Relaxed structures from a DFT study of SiHN(CH3)2 adsorbed on Si-terminated HfSi(210) (axes b < c < a)

They can include metastable forms and reference structures, such as a clean host or a free molecule. Learned potentials proposed many of the starting structures, and made any amorphous part.

A slab (C2H7Hf24NSi25), relaxed in rev-vdW-DF2 with the first 20 atoms held:
59
Lattice="11.48 0 0 -4.7718 9.3161 0 0 0 22.5" pbc="T T F"
Si 0.788 1.233 6
Si 4.815 4.577 6
Si -1.598 5.891 6
Si 2.429 9.235 6
Hf 9.566 1.217 6.156
Hf 3.223 2.393 6.156
Hf 7.18 5.875 6.156
Hf 0.837 7.051 6.156
Hf 6.514 2.595 6.669
Hf 0.172 3.771 6.669
Hf 4.129 7.253 6.669
Hf -2.214 8.428 6.669
Si 4.923 0.411 6.825
Si 8.95 3.754 6.825
Si 2.537 5.069 6.825
Si 6.564 8.412 6.825
Si 2.329 3.303 8.543
Si 7.395 4.618 8.543
Si -0.057 7.961 8.543
Si 5.009 9.276 8.543
Hf 0.749 1.102 8.749
Hf 2.305 9.27 8.749
Hf 4.683 4.614 8.76
Hf -1.646 5.762 8.764
Hf 9.18 2.489 9.241
Hf 1.639 6.012 9.229
Hf 4.019 1.336 9.256
Si 0.087 3.758 9.35
Hf 6.795 7.146 9.251
Si 6.448 2.524 9.351
Si 4.069 7.18 9.359
Si -2.307 8.413 9.386
Hf 2.238 3.342 11.227
Hf 7.388 4.523 11.186
Hf -0.121 7.937 11.166
Hf 5.001 9.179 11.178
Si -0.149 2.06 11.26
Si 4.979 3.313 11.337
Si 2.582 7.969 11.336
Si -2.529 6.732 11.358
Hf 6.817 1.243 11.605
Hf -0.783 4.749 11.625
Hf 4.361 5.887 11.629
Hf 1.604 0.095 11.805
Si 4.153 1.097 12.031
Si 9.082 2.551 12.064
Si 1.613 5.857 12.058
Si 6.651 7.184 12.062
Si 2.637 2.201 13.594
N 1.628 0.679 14.041
H -0.156 1.834 14.175
H -1.496 8.687 14.379
H 11.172 0.151 14.747
C 0.358 1.03 14.717
H 3.524 2.307 14.816
C -2.437 8.983 14.861
H -3.074 8.09 14.976
H 0.558 1.362 15.754
H 2.567 0.075 15.861

A slab (C2H7Hf24NSi25), relaxed in rev-vdW-DF2 with the first 20 atoms held:
59
Lattice="11.48 0 0 -4.7718 9.3161 0 0 0 22.5" pbc="T T F"
Si 0.788 1.233 6
Si 4.815 4.577 6
Si -1.598 5.891 6
Si 2.429 9.235 6
Hf 9.566 1.217 6.156
Hf 3.223 2.393 6.156
Hf 7.18 5.875 6.156
Hf 0.837 7.051 6.156
Hf 6.514 2.595 6.669
Hf 0.172 3.771 6.669
Hf 4.129 7.253 6.669
Hf -2.214 8.428 6.669
Si 4.923 0.411 6.825
Si 8.95 3.754 6.825
Si 2.537 5.069 6.825
Si 6.564 8.412 6.825
Si 2.329 3.303 8.543
Si 7.395 4.618 8.543
Si -0.057 7.961 8.543
Si 5.009 9.276 8.543
Hf 4.684 4.623 8.741
Hf 0.736 1.109 8.756
Hf -1.647 5.767 8.762
Hf 2.3 9.273 8.756
Hf 4.03 1.337 9.231
Si 6.449 2.53 9.346
Hf 9.175 2.487 9.256
Hf 1.656 5.993 9.254
Hf 6.785 7.14 9.252
Si -2.314 8.419 9.344
Si 0.073 3.76 9.353
Si 4.071 7.186 9.39
Hf 2.228 3.337 11.229
Hf 7.376 4.532 11.183
Hf -0.161 8.039 11.17
Hf 4.987 9.197 11.191
Si -0.163 2.076 11.349
Si 4.957 3.317 11.259
Si -2.532 6.746 11.339
Si 2.577 8.015 11.327
Hf 1.596 0.094 11.625
Hf 6.73 1.252 11.616
Hf -0.83 4.731 11.626
Hf 4.352 5.892 11.785
Si 4.004 1.194 12.048
Si 1.493 5.965 12.012
Si 9.026 2.538 12.081
Si 6.668 7.219 12.058
Si 2.501 4.486 13.603
N 4.093 5.388 14.027
H 5.168 3.556 14.145
H 3.196 7.288 14.368
C 5.087 4.508 14.685
H 6.077 4.995 14.687
C 3.911 6.606 14.85
H 1.71 4.796 14.858
H 4.876 7.126 14.967
H 4.787 4.305 15.73
H 3.521 6.341 15.849

A slab (C2H7Hf24NSi25), relaxed in rev-vdW-DF2 with the first 20 atoms held:
59
Lattice="11.48 0 0 -4.7718 9.3161 0 0 0 22.5" pbc="T T F"
Si 0.788 1.233 6
Si 4.815 4.577 6
Si -1.598 5.891 6
Si 2.429 9.235 6
Hf 9.566 1.217 6.156
Hf 3.223 2.393 6.156
Hf 7.18 5.875 6.156
Hf 0.837 7.051 6.156
Hf 6.514 2.595 6.669
Hf 0.172 3.771 6.669
Hf 4.129 7.253 6.669
Hf -2.214 8.428 6.669
Si 4.923 0.411 6.825
Si 8.95 3.754 6.825
Si 2.537 5.069 6.825
Si 6.564 8.412 6.825
Si 2.329 3.303 8.543
Si 7.395 4.618 8.543
Si -0.057 7.961 8.543
Si 5.009 9.276 8.543
Hf 2.305 9.296 8.736
Hf 0.737 1.11 8.758
Hf 4.689 4.603 8.771
Hf -1.65 5.77 8.754
Hf 9.178 2.486 9.236
Hf 1.646 5.986 9.225
Hf 6.796 7.133 9.242
Hf 4.035 1.34 9.251
Si 0.073 3.759 9.343
Si -2.316 8.419 9.345
Si 6.461 2.521 9.431
Si 4.088 7.17 9.374
Si 2.478 7.965 11.099
Hf 2.243 3.351 11.18
Hf 7.354 4.547 11.196
Hf -0.189 7.995 11.17
Hf 4.991 9.207 11.201
Si -0.147 2.1 11.339
Si -2.548 6.737 11.342
Si 4.96 3.316 11.4
Hf 1.575 0.083 11.627
Hf -0.814 4.753 11.608
Hf 4.302 5.927 11.727
Hf 6.758 1.141 11.859
Si 9.033 2.597 12.003
Si 1.559 5.847 12.049
Si 3.964 1.2 12.07
Si 6.672 7.179 12.054
Si 3.649 8.1 13.318
H 4.78 9.217 13.258
H 0.749 7.989 13.929
N 7.149 0.055 13.958
H 8.67 1.425 14.569
C 1.213 8.718 14.609
H 5.232 0.159 14.878
C 7.764 0.955 14.972
H 7.045 1.748 15.234
H 1.533 8.182 15.522
H 8.018 0.394 15.889

A slab (C2H7Hf24NSi25), relaxed in rev-vdW-DF2 with the first 20 atoms held:
59
Lattice="11.48 0 0 -4.7718 9.3161 0 0 0 22.5" pbc="T T F"
Si 0.788 1.233 6
Si 4.815 4.577 6
Si -1.598 5.891 6
Si 2.429 9.235 6
Hf 9.566 1.217 6.156
Hf 3.223 2.393 6.156
Hf 7.18 5.875 6.156
Hf 0.837 7.051 6.156
Hf 6.514 2.595 6.669
Hf 0.172 3.771 6.669
Hf 4.129 7.253 6.669
Hf -2.214 8.428 6.669
Si 4.923 0.411 6.825
Si 8.95 3.754 6.825
Si 2.537 5.069 6.825
Si 6.564 8.412 6.825
Si 2.329 3.303 8.543
Si 7.395 4.618 8.543
Si -0.057 7.961 8.543
Si 5.009 9.276 8.543
Hf 4.684 4.612 8.747
Hf 0.737 1.107 8.764
Hf -1.643 5.763 8.753
Hf 2.304 9.272 8.751
Hf 4.028 1.342 9.248
Hf 9.177 2.495 9.249
Hf 1.645 5.993 9.227
Hf 6.785 7.138 9.24
Si 6.452 2.528 9.349
Si 0.078 3.753 9.345
Si -2.311 8.418 9.344
Si 4.066 7.177 9.404
Hf 2.234 3.346 11.181
Hf 7.406 4.511 11.171
Hf -0.139 8.015 11.177
Si 4.951 3.348 11.348
Si -2.461 6.726 11.334
Si 2.539 7.979 11.301
Hf 4.967 9.178 11.253
Si -0.145 2.072 11.373
Hf 1.611 0.095 11.613
Hf 6.742 1.254 11.616
Hf -0.79 4.722 11.621
Hf 4.344 5.931 11.818
Si 6.761 7.122 11.943
Si 1.567 5.864 12.014
Si 3.997 1.211 12.07
Si 9.04 2.549 12.062
Si 5.37 8.092 13.633
N 4.378 6.548 14.074
H 6.031 5.232 14.349
H 2.612 7.716 14.275
C 3.156 6.93 14.817
C 5.108 5.53 14.867
H 2.49 6.059 14.928
H 6.263 8.14 14.86
H 4.474 4.639 15.008
H 3.422 7.305 15.824
H 5.381 5.932 15.86
